Relaxed structures: P-4m2 InGaSb2(100) [zincblende (110)] on Fddd BaAu2P4(001)

2 cells of InGaSb2(100) on 2 of BaAu2P4(001), with [001] along [100]; the film is strained by +2.0% and +0.1% in the plane and −0.8% along its normal. The learned potential PET-MAD placed the film on the substrate, for up to three pairs of terminations. DFT then relaxed up to 6 Å on each side of the interface, with the rest of the substrate held and the rest of the film rigid, and the same atoms of each slab alone.

The interface (20 Au, 10 Ba, 10 Ga, 10 In, 40 P and 20 Sb atoms), relaxed in r2SCAN+rVV10:
110
Lattice="-3.8524 5.2573 0 -7.1747 -5.2573 0 0 0 61.44" pbc="T T F"
Au -11.014 -0.011 6.966
Au -5.5 -0.011 6.966
P -5.344 -2.332 7.148
P -3.683 2.925 7.148
P -7.302 -2.954 7.17
P -5.641 2.303 7.17
Ba -8.258 -0.003 8.76
Ba -2.744 -0.003 8.76
P -6.936 -3.549 10.513
P -5.746 -1.706 10.514
P -5.275 1.708 10.513
P -4.085 3.551 10.514
Au -9.098 -2.628 10.663
Au -7.436 2.629 10.663
Au -8.27 0 12.369
Au -2.757 0 12.369
P -6.584 -4.333 12.55
P -6.104 -0.924 12.55
P -4.923 0.924 12.55
P -4.443 4.333 12.55
Ba -3.587 -2.629 14.261
Ba -1.926 2.629 14.261
P -6.573 -0.285 15.973
P -1.059 -0.285 15.973
P -9.968 0.285 15.973
P -4.454 0.285 15.973
Au -6.344 -2.629 16.153
Au -4.683 2.629 16.153
Au -3.587 -2.629 17.835
Au -1.926 2.629 17.835
P -9.329 -0.285 18.015
P -3.816 -0.285 18.015
P -7.211 0.285 18.015
P -1.698 0.285 18.015
Ba -6.344 -2.629 19.727
Ba -4.683 2.629 19.727
P -8.861 -0.924 21.438
P -3.348 -0.924 21.438
P -7.679 0.924 21.438
P -2.166 0.924 21.438
Au -5.514 0 21.619
Au 0 0 21.619
Au -6.344 -2.629 23.3
Au -4.683 2.629 23.3
P -8.51 -1.705 23.481
P -2.996 -1.705 23.481
P -8.031 1.704 23.481
P -2.517 1.704 23.481
Ba -5.514 0 25.192
Ba 0 0 25.192
P -4.647 -2.914 26.904
P -8.042 -2.344 26.904
P -2.985 2.344 26.904
P -6.381 2.914 26.904
Au -8.27 0 27.084
Au -2.757 0 27.084
Au -5.438 -0.107 28.735
Au -0.112 0.037 28.796
P -5.564 2.211 28.884
P -3.545 3.003 28.912
P -7.466 -2.9 28.964
P -5.321 -2.426 28.971
Ba -8.306 -0.173 30.77
Ba -2.87 0.609 30.931
P -6.042 2.27 31.085
Au -4.427 -2.192 31.502
P -4.768 3.766 32.084
P -7.667 -3.114 32.644
P -6.233 -1.433 32.826
Au -2.616 3.167 32.782
Sb -8.884 0.43 34.361
Sb -5.79 3.812 34.417
Ga -4.702 -2.175 34.524
Ga -7.615 -4.351 34.694
In -4.472 2.084 36.407
Sb -5.171 -0.67 36.713
In -7.964 -0.574 36.776
Sb -1.643 2.018 36.766
Sb -5.433 3.405 38.786
Ga -4.255 -1.87 38.905
Ga -0.756 0.7 38.899
Sb -9.088 0.881 38.886
Sb -5.207 -0.651 41.075
In -8.025 -0.569 41.075
Sb -1.62 1.977 41.075
In -4.438 2.06 41.075
Ga -4.306 -1.881 43.281
Ga -0.719 0.747 43.281
Sb -9.06 0.844 43.279
Sb -5.473 3.472 43.279
Sb -5.207 -0.651 45.484
In -8.025 -0.569 45.484
Sb -1.62 1.977 45.484
In -4.438 2.06 45.484
Ga -4.306 -1.881 47.689
Ga -0.719 0.747 47.689
Sb -9.06 0.844 47.688
Sb -5.473 3.472 47.688
Sb -5.207 -0.651 49.893
In -8.025 -0.569 49.892
Sb -1.62 1.977 49.893
In -4.438 2.06 49.892
Ga -4.33 -1.844 52.145
Ga -0.743 0.784 52.145
Sb -9.084 0.879 52.099
Sb -5.497 3.508 52.099
In -7.762 -0.938 53.745
In -4.175 1.691 53.745
Sb -5.091 -0.82 54.495
Sb -1.504 1.809 54.495

The strained slab of P-4m2 InGaSb2(100) [zincblende (110)] alone (10 Ga, 10 In and 20 Sb atoms), relaxed in r2SCAN+rVV10:
40
Lattice="-3.8524 5.2573 0 -7.1747 -5.2573 0 0 0 33.6" pbc="T T F"
Sb -8.994 0.711 6.622
Sb -5.407 3.34 6.622
Ga -4.053 -2.27 7.49
Ga -0.466 0.359 7.489
In -8.064 -0.555 9.004
In -4.477 2.074 9.003
Sb -5.244 -0.642 9.2
Sb -1.656 1.986 9.2
Sb -9.062 0.805 11.303
Sb -5.475 3.434 11.302
Ga -4.315 -1.912 11.378
Ga -0.727 0.717 11.378
Sb -5.228 -0.666 13.549
In -8.047 -0.584 13.549
In -4.459 2.045 13.549
Sb -1.641 1.962 13.549
Ga -4.327 -1.896 15.755
Ga -0.74 0.732 15.755
Sb -9.081 0.829 15.753
Sb -5.494 3.457 15.753
Sb -5.228 -0.666 17.958
In -8.047 -0.584 17.958
In -4.459 2.045 17.958
Sb -1.641 1.962 17.958
Ga -4.327 -1.896 20.163
Ga -0.74 0.732 20.163
Sb -9.081 0.829 20.162
Sb -5.494 3.457 20.162
Sb -5.228 -0.666 22.366
In -8.047 -0.584 22.366
In -4.459 2.045 22.366
Sb -1.641 1.962 22.366
Ga -4.351 -1.859 24.619
Ga -0.764 0.769 24.619
Sb -9.105 0.864 24.573
Sb -5.518 3.492 24.573
In -7.783 -0.953 26.218
In -4.196 1.676 26.218
Sb -5.113 -0.835 26.969
Sb -1.525 1.794 26.969

The interface (20 Au, 10 Ba, 10 Ga, 10 In, 40 P and 20 Sb atoms), relaxed in r2SCAN+rVV10:
110
Lattice="-3.8524 5.2573 0 -7.1747 -5.2573 0 0 0 61.44" pbc="T T F"
Au -11.014 -0.011 6.889
Au -5.5 -0.011 6.889
P -7.302 -2.954 7.094
P -5.344 -2.332 7.072
P -5.641 2.303 7.094
P -3.683 2.925 7.072
Ba -8.258 -0.003 8.684
Ba -2.744 -0.003 8.684
P -6.936 -3.549 10.437
P -5.746 -1.706 10.437
P -5.275 1.708 10.437
P -4.085 3.551 10.437
Au -9.098 -2.628 10.587
Au -7.436 2.629 10.587
Au -8.27 0 12.293
Au -2.757 0 12.293
P -6.584 -4.333 12.474
P -6.104 -0.924 12.474
P -4.923 0.924 12.474
P -4.443 4.333 12.474
Ba -3.587 -2.629 14.185
Ba -1.926 2.629 14.185
P -6.573 -0.285 15.896
P -1.059 -0.285 15.896
P -9.968 0.285 15.896
P -4.454 0.285 15.896
Au -6.344 -2.629 16.077
Au -4.683 2.629 16.077
Au -3.587 -2.629 17.759
Au -1.926 2.629 17.759
P -9.329 -0.285 17.939
P -3.816 -0.285 17.939
P -7.211 0.285 17.939
P -1.698 0.285 17.939
Ba -6.344 -2.629 19.651
Ba -4.683 2.629 19.651
P -8.861 -0.924 21.362
P -3.348 -0.924 21.362
P -7.679 0.924 21.362
P -2.166 0.924 21.362
Au -5.514 0 21.543
Au 0 0 21.543
Au -6.344 -2.629 23.224
Au -4.683 2.629 23.224
P -8.51 -1.705 23.405
P -2.996 -1.705 23.405
P -8.031 1.704 23.405
P -2.517 1.704 23.405
Ba -5.514 0 25.116
Ba 0 0 25.116
P -4.647 -2.914 26.827
P -8.042 -2.344 26.827
P -2.985 2.344 26.827
P -6.381 2.914 26.827
Au -8.27 0 27.008
Au -2.757 0 27.008
Au -5.622 0.04 28.683
Au -3.807 5.157 28.67
P -7.234 -3.041 28.839
P -5.21 -2.262 28.846
P -5.799 2.371 28.888
P -3.645 2.84 28.888
Ba -2.958 -0.154 30.702
Ba -8.297 0.465 30.732
P -7.646 -3.115 31.081
Au -2.665 2.997 31.517
P -6.429 -1.653 32.221
P -5.918 2.051 32.303
P -4.622 3.814 32.544
Au -4.228 -2.288 32.651
Sb -3.36 0.268 34.423
In -3.083 3.072 34.508
Sb -7.411 -1.642 34.578
In -6.071 0.908 34.635
Ga -6.226 -3.186 36.532
Sb -7.394 2.224 36.709
Sb -3.783 4.78 36.665
Ga -2.596 -0.536 36.788
Sb -7.095 -1.999 38.823
In -6.384 0.722 38.868
Sb -3.557 0.72 38.913
In -2.723 3.412 38.876
Ga -6.216 -3.183 41.075
Ga -2.629 -0.555 41.075
Sb -7.383 2.17 41.074
Sb -3.795 4.799 41.074
Sb -7.117 -1.953 43.279
Sb -3.529 0.675 43.279
In -6.348 0.758 43.278
In -2.761 3.386 43.278
Ga -6.216 -3.183 45.484
Ga -2.629 -0.555 45.484
Sb -7.383 2.17 45.482
Sb -3.795 4.799 45.482
Sb -7.117 -1.953 47.687
Sb -3.529 0.675 47.687
In -6.348 0.758 47.687
In -2.761 3.386 47.687
Ga -6.216 -3.183 49.892
Ga -2.629 -0.555 49.892
Sb -7.383 2.17 49.891
Sb -3.795 4.799 49.891
Sb -7.153 -1.903 52.042
Sb -3.565 0.726 52.042
In -6.392 0.822 52.196
In -2.805 3.451 52.196
Ga -5.959 -3.533 53.728
Ga -2.372 -0.905 53.728
Sb -7.31 2.074 54.588
Sb -3.722 4.702 54.588

The strained slab of P-4m2 InGaSb2(100) [zincblende (110)] alone (10 Ga, 10 In and 20 Sb atoms), relaxed in r2SCAN+rVV10:
40
Lattice="-3.8524 5.2573 0 -7.1747 -5.2573 0 0 0 33.6" pbc="T T F"
Sb -7.014 -2.126 6.643
Sb -3.426 0.503 6.644
In -6.098 0.386 7.393
In -2.512 3.016 7.393
Ga -6.253 -3.149 8.989
Ga -2.665 -0.52 8.99
Sb -7.421 2.207 9.035
Sb -3.833 4.835 9.034
Sb -7.128 -1.956 11.242
Sb -3.54 0.673 11.243
In -6.367 0.768 11.243
In -2.78 3.397 11.242
Ga -6.237 -3.177 13.445
Ga -2.65 -0.549 13.445
Sb -7.404 2.176 13.443
Sb -3.817 4.805 13.443
Sb -7.138 -1.947 15.648
Sb -3.551 0.681 15.648
In -6.37 0.764 15.648
In -2.782 3.393 15.648
Ga -6.237 -3.177 17.853
Ga -2.65 -0.549 17.853
Sb -7.404 2.176 17.852
Sb -3.817 4.805 17.852
Sb -7.138 -1.947 20.056
Sb -3.551 0.681 20.056
In -6.37 0.764 20.056
In -2.782 3.393 20.056
Ga -6.237 -3.177 22.262
Ga -2.65 -0.549 22.262
Sb -7.404 2.176 22.26
Sb -3.817 4.805 22.26
Sb -7.174 -1.897 24.411
Sb -3.587 0.732 24.411
In -6.414 0.828 24.565
In -2.826 3.457 24.565
Ga -5.981 -3.527 26.097
Ga -2.393 -0.898 26.097
Sb -7.331 2.08 26.957
Sb -3.744 4.709 26.957
